Relaxed structures from a DFT study of Al at the Σ3 (112)[1-10] symmetric tilt grain boundary in fcc Rh

They can include metastable forms and reference structures, such as a clean host or a free molecule. Learned potentials proposed many of the starting structures, and made any amorphous part.

A bicrystal and its third vector (AlRh127), relaxed in r2SCAN:
128
Lattice="5.3749 6.5829 -0.0017 -5.3749 6.5829 -0.0017 0 -0.0066 25.2264" pbc="T T T"
Rh 0.671 1.579 0.534
Rh -2.017 8.16 0.533
Rh 0.671 8.162 0.534
Rh 3.358 8.164 0.535
Rh -3.361 6.032 1.349
Rh -0.673 6.032 1.349
Rh 2.015 6.032 1.347
Rh 4.701 6.032 1.348
Rh -2.017 3.811 1.984
Rh 0.672 3.809 1.971
Rh -2.017 10.392 1.97
Rh 0.67 10.392 1.971
Rh -0.672 1.639 2.818
Rh -3.36 8.222 2.814
Rh -0.673 8.222 2.815
Rh 2.014 8.222 2.816
Rh -4.706 6.02 3.645
Rh -2.017 6.019 3.644
Rh 0.673 6.02 3.643
Rh 3.358 6.017 3.646
Rh -0.67 3.831 4.341
Rh 2.016 3.828 4.333
Rh -0.675 10.411 4.333
Rh 2.011 10.413 4.34
Rh 0.671 1.64 5.146
Rh 0.67 8.223 5.146
Rh 3.358 8.226 5.149
Rh -2.017 8.228 5.154
Rh -3.362 6.035 5.954
Rh -0.672 6.035 5.954
Rh 2.015 6.031 5.957
Rh 4.701 6.031 5.959
Rh 0.667 3.83 6.649
Rh 0.675 10.413 6.649
Rh -2.017 3.835 6.668
Rh -2.017 10.414 6.675
Rh -0.671 1.635 7.47
Rh -3.358 8.223 7.465
Rh -0.675 8.223 7.466
Rh 2.012 8.218 7.469
Rh -4.705 6.032 8.292
Rh -2.017 6.019 8.278
Rh 0.671 6.032 8.291
Rh 3.358 6.02 8.293
Rh -0.672 3.842 8.967
Rh 2.013 3.84 9.002
Rh -0.672 10.423 9.002
Rh 2.014 10.425 8.966
Rh 0.678 1.647 9.799
Rh -2.017 8.222 9.788
Rh 0.663 8.23 9.799
Rh 3.358 8.219 9.804
Rh 2.021 6.051 10.643
Rh 4.695 6.051 10.645
Rh -3.358 6.063 10.653
Rh -0.676 6.063 10.653
Rh -2.017 3.834 11.27
Rh 0.642 3.823 11.268
Al -2.017 10.396 11.257
Rh 0.7 10.406 11.268
Rh -0.678 1.7 12.088
Rh -3.369 8.314 12.065
Rh -0.665 8.314 12.067
Rh 2.019 8.283 12.087
Rh -3.372 4.991 13.148
Rh -0.661 4.991 13.148
Rh 2.035 4.974 13.126
Rh -0.694 11.557 13.126
Rh -2.017 7.121 13.931
Rh -4.696 7.118 13.955
Rh 0.662 7.118 13.957
Rh 3.358 7.097 13.95
Rh 2.014 2.743 14.598
Rh -0.674 2.757 14.582
Rh -0.672 9.326 14.598
Rh 2.016 9.34 14.58
Rh -2.017 4.926 15.42
Rh 0.669 4.92 15.426
Rh 3.358 4.913 15.413
Rh 0.672 11.503 15.427
Rh 2.012 7.122 16.247
Rh 4.705 7.122 16.247
Rh -3.358 7.124 16.252
Rh -0.675 7.124 16.254
Rh -2.017 2.73 16.941
Rh 0.671 2.729 16.945
Rh -2.017 9.314 16.949
Rh 0.67 9.312 16.945
Rh -3.362 4.918 17.753
Rh -0.672 4.918 17.753
Rh 2.016 4.917 17.756
Rh -0.674 11.5 17.756
Rh -4.706 7.11 18.56
Rh -2.017 7.11 18.565
Rh 0.672 7.11 18.562
Rh 3.358 7.111 18.556
Rh -0.674 2.731 19.274
Rh 2.014 2.731 19.274
Rh -0.673 9.314 19.274
Rh 2.015 9.314 19.273
Rh -2.017 4.923 20.074
Rh 0.67 4.924 20.077
Rh 3.358 4.926 20.079
Rh 0.671 11.507 20.077
Rh -3.36 7.111 20.89
Rh -0.673 7.111 20.892
Rh 2.014 7.11 20.889
Rh 4.703 7.11 20.889
Rh -2.017 2.718 21.585
Rh 0.67 2.718 21.583
Rh -2.017 9.301 21.582
Rh 0.672 9.301 21.583
Rh -3.361 4.92 22.412
Rh -0.672 4.92 22.412
Rh 2.015 4.921 22.41
Rh -0.673 11.504 22.41
Rh -4.704 7.091 23.252
Rh -2.017 7.09 23.255
Rh 0.671 7.091 23.254
Rh 3.358 7.09 23.253
Rh -0.673 2.729 23.883
Rh 2.015 2.73 23.88
Rh -0.674 9.313 23.88
Rh 2.015 9.312 23.881
Rh -2.017 4.86 24.694
Rh 0.67 4.86 24.692
Rh 3.358 4.859 24.693
Rh 0.671 11.443 24.692

A bicrystal and its third vector (Rh128), relaxed in r2SCAN:
128
Lattice="5.3749 6.5829 0 -5.3749 6.5829 0 0 0 25.2372" pbc="T T T"
Rh 0.672 1.584 0.534
Rh -2.016 8.167 0.534
Rh 0.672 8.167 0.534
Rh 3.359 8.167 0.534
Rh -3.359 6.037 1.347
Rh -0.672 6.037 1.347
Rh 2.016 6.037 1.347
Rh 4.703 6.037 1.347
Rh -2.016 3.815 1.971
Rh 0.672 3.815 1.971
Rh -2.016 10.398 1.971
Rh 0.672 10.398 1.971
Rh -0.672 1.645 2.815
Rh -3.359 8.228 2.815
Rh -0.672 8.228 2.815
Rh 2.016 8.228 2.815
Rh -4.703 6.026 3.645
Rh -2.016 6.026 3.645
Rh 0.672 6.026 3.645
Rh 3.359 6.026 3.645
Rh -0.672 3.836 4.334
Rh 2.016 3.836 4.334
Rh -0.672 10.419 4.334
Rh 2.016 10.419 4.334
Rh 0.672 1.65 5.149
Rh -2.016 8.233 5.149
Rh 0.672 8.233 5.149
Rh 3.359 8.233 5.149
Rh -3.359 6.039 5.955
Rh -0.672 6.039 5.955
Rh 2.016 6.039 5.955
Rh 4.703 6.039 5.955
Rh -2.016 3.835 6.664
Rh 0.672 3.835 6.664
Rh -2.016 10.418 6.664
Rh 0.672 10.418 6.664
Rh -0.672 1.642 7.47
Rh -3.359 8.225 7.47
Rh -0.672 8.225 7.47
Rh 2.016 8.225 7.47
Rh -4.703 6.038 8.284
Rh -2.016 6.038 8.284
Rh 0.672 6.038 8.284
Rh 3.359 6.038 8.284
Rh -0.672 3.848 8.974
Rh 2.016 3.848 8.974
Rh -0.672 10.431 8.974
Rh 2.016 10.431 8.974
Rh 0.672 1.646 9.803
Rh -2.016 8.229 9.803
Rh 0.672 8.229 9.803
Rh 3.359 8.229 9.803
Rh -3.359 6.059 10.648
Rh -0.672 6.059 10.648
Rh 2.016 6.059 10.648
Rh 4.703 6.059 10.648
Rh -2.016 3.837 11.272
Rh 0.672 3.837 11.272
Rh -2.016 10.42 11.272
Rh 0.672 10.42 11.272
Rh -0.672 1.707 12.085
Rh -3.359 8.29 12.085
Rh -0.672 8.29 12.085
Rh 2.016 8.29 12.085
Rh -3.359 4.998 13.153
Rh -0.672 4.998 13.153
Rh 2.016 4.998 13.153
Rh -0.672 11.581 13.153
Rh -4.703 7.128 13.966
Rh -2.016 7.128 13.966
Rh 0.672 7.128 13.966
Rh 3.359 7.128 13.966
Rh -0.672 2.768 14.589
Rh 2.016 2.768 14.589
Rh -0.672 9.351 14.589
Rh 2.016 9.351 14.589
Rh -2.016 4.938 15.434
Rh 0.672 4.938 15.434
Rh 3.359 4.938 15.434
Rh 0.672 11.52 15.434
Rh -3.359 7.14 16.264
Rh -0.672 7.14 16.264
Rh 2.016 7.14 16.264
Rh 4.703 7.14 16.264
Rh -2.016 2.747 16.953
Rh 0.672 2.747 16.953
Rh -2.016 9.33 16.953
Rh 0.672 9.33 16.953
Rh -3.359 4.933 17.767
Rh -0.672 4.933 17.767
Rh 2.016 4.933 17.767
Rh -0.672 11.516 17.767
Rh -4.703 7.127 18.573
Rh -2.016 7.127 18.573
Rh 0.672 7.127 18.573
Rh 3.359 7.127 18.573
Rh -0.672 2.748 19.282
Rh 2.016 2.748 19.282
Rh -0.672 9.331 19.282
Rh 2.016 9.331 19.282
Rh -2.016 4.941 20.089
Rh 0.672 4.941 20.089
Rh 3.359 4.941 20.089
Rh 0.672 11.524 20.089
Rh -3.359 7.127 20.903
Rh -0.672 7.127 20.903
Rh 2.016 7.127 20.903
Rh 4.703 7.127 20.903
Rh -2.016 2.734 21.592
Rh 0.672 2.734 21.592
Rh -2.016 9.317 21.592
Rh 0.672 9.317 21.592
Rh -3.359 4.937 22.422
Rh -0.672 4.937 22.422
Rh 2.016 4.937 22.422
Rh -0.672 11.52 22.422
Rh -4.703 7.106 23.266
Rh -2.016 7.106 23.266
Rh 0.672 7.106 23.266
Rh 3.359 7.106 23.266
Rh -0.672 2.746 23.89
Rh 2.016 2.746 23.89
Rh -0.672 9.329 23.89
Rh 2.016 9.329 23.89
Rh -2.016 4.876 24.703
Rh 0.672 4.876 24.703
Rh 3.359 4.876 24.703
Rh 0.672 11.459 24.703

A bicrystal and its third vector (AlRh63), relaxed in r2SCAN:
64
Lattice="5.3749 0 0 2.6874 6.5829 0.001 0 0.0038 25.2125" pbc="T T T"
Rh 0.673 1.584 0.538
Rh 3.36 1.583 0.537
Rh 4.703 6.036 1.347
Rh 7.392 6.036 1.346
Rh 3.36 3.815 1.974
Rh 6.047 3.814 1.977
Rh 2.016 1.643 2.817
Rh 4.704 1.643 2.817
Rh 3.36 6.025 3.643
Rh 6.047 6.02 3.638
Rh 2.018 3.833 4.338
Rh 4.702 3.833 4.338
Rh 3.36 1.645 5.146
Rh 0.673 1.649 5.155
Rh 4.706 6.038 5.954
Rh 7.389 6.038 5.954
Rh 3.36 3.843 6.645
Rh 6.048 3.838 6.669
Rh 2.018 1.646 7.466
Rh 4.702 1.646 7.466
Rh 3.36 6.021 8.288
Rh 6.047 6.027 8.29
Rh 2.012 3.845 8.996
Rh 4.709 3.845 8.996
Rh 3.36 1.649 9.803
Rh 6.048 1.653 9.787
Rh 4.71 6.061 10.64
Rh 7.386 6.061 10.64
Rh 3.36 3.821 11.267
Al 6.048 3.819 11.265
Rh 2.021 1.729 12.065
Rh 4.699 1.729 12.065
Rh 4.718 5.016 13.121
Rh 7.378 5.016 13.121
Rh 0.673 0.572 13.935
Rh 3.36 0.548 13.952
Rh 2.013 2.777 14.58
Rh 4.708 2.777 14.58
Rh 3.36 4.949 15.407
Rh 6.048 4.943 15.4
Rh 2.019 0.565 16.242
Rh 4.701 0.565 16.242
Rh 3.36 2.757 16.928
Rh 6.048 2.756 16.935
Rh 2.018 4.944 17.74
Rh 4.703 4.944 17.74
Rh 0.673 0.554 18.549
Rh 3.36 0.554 18.554
Rh 2.016 2.757 19.26
Rh 4.704 2.757 19.26
Rh 6.048 4.949 20.063
Rh 3.36 4.951 20.063
Rh 2.017 0.552 20.879
Rh 4.703 0.552 20.879
Rh 3.36 2.743 21.571
Rh 6.048 2.745 21.571
Rh 2.017 4.945 22.399
Rh 4.703 4.945 22.399
Rh 0.673 0.532 23.242
Rh 3.36 0.533 23.238
Rh 2.016 2.753 23.868
Rh 4.705 2.753 23.868
Rh 3.36 4.882 24.678
Rh 6.047 4.884 24.679

A bicrystal and its third vector (Rh64), relaxed in r2SCAN:
64
Lattice="5.3749 0 0 2.6874 6.5829 0 0 0 25.2319" pbc="T T T"
Rh 0.672 1.581 0.534
Rh 3.359 1.581 0.534
Rh 4.703 6.035 1.347
Rh 7.39 6.035 1.347
Rh 3.359 3.813 1.97
Rh 6.047 3.813 1.97
Rh 2.016 1.643 2.813
Rh 4.703 1.643 2.813
Rh 3.359 6.026 3.643
Rh 6.047 6.026 3.643
Rh 2.016 3.835 4.333
Rh 4.703 3.835 4.333
Rh 3.359 1.65 5.147
Rh 6.047 1.65 5.147
Rh 4.703 6.039 5.954
Rh 7.39 6.039 5.954
Rh 3.359 3.836 6.662
Rh 6.047 3.836 6.662
Rh 2.016 1.642 7.469
Rh 4.703 1.642 7.469
Rh 3.359 6.039 8.283
Rh 6.047 6.039 8.283
Rh 2.016 3.849 8.972
Rh 4.703 3.849 8.972
Rh 3.359 1.648 9.802
Rh 6.047 1.648 9.802
Rh 4.703 6.061 10.646
Rh 7.39 6.061 10.646
Rh 3.359 3.839 11.269
Rh 6.047 3.839 11.269
Rh 2.016 1.71 12.082
Rh 4.703 1.71 12.082
Rh 4.703 5.001 13.15
Rh 7.39 5.001 13.15
Rh 0.672 0.548 13.963
Rh 3.359 0.548 13.963
Rh 2.016 2.77 14.586
Rh 4.703 2.77 14.586
Rh 3.359 4.94 15.429
Rh 6.047 4.94 15.429
Rh 2.016 0.557 16.259
Rh 4.703 0.557 16.259
Rh 3.359 2.748 16.949
Rh 6.047 2.748 16.949
Rh 2.016 4.933 17.763
Rh 4.703 4.933 17.763
Rh 0.672 0.544 18.57
Rh 3.359 0.544 18.57
Rh 2.016 2.747 19.278
Rh 4.703 2.747 19.278
Rh 3.359 4.941 20.085
Rh 6.047 4.941 20.085
Rh 2.016 0.543 20.899
Rh 4.703 0.543 20.899
Rh 3.359 2.734 21.588
Rh 6.047 2.734 21.588
Rh 2.016 4.935 22.418
Rh 4.703 4.935 22.418
Rh 0.672 0.522 23.262
Rh 3.359 0.522 23.262
Rh 2.016 2.744 23.885
Rh 4.703 2.744 23.885
Rh 3.359 4.873 24.698
Rh 6.047 4.873 24.698

A bicrystal and its third vector (Rh32), relaxed in r2SCAN:
{"group": "Pnma", "cell": {"a": 6.583, "b": 2.687, "c": 25.232}, "sites": [["Rh", "4c", 0.0004, 0.25, 0.3615], ["Rh", "4c", 0.0005, 0.25, 0.546], ["Rh", "4c", 0.0098, 0.75, 0.2712], ["Rh", "4c", 0.1653, 0.25, 0.8944], ["Rh", "4c", 0.1667, 0.75, 0.8034], ["Rh", "4c", 0.1673, 0.75, 0.986], ["Rh", "4c", 0.1675, 0.25, 0.0783], ["Rh", "4c", 0.1708, 0.75, 0.1719]]}
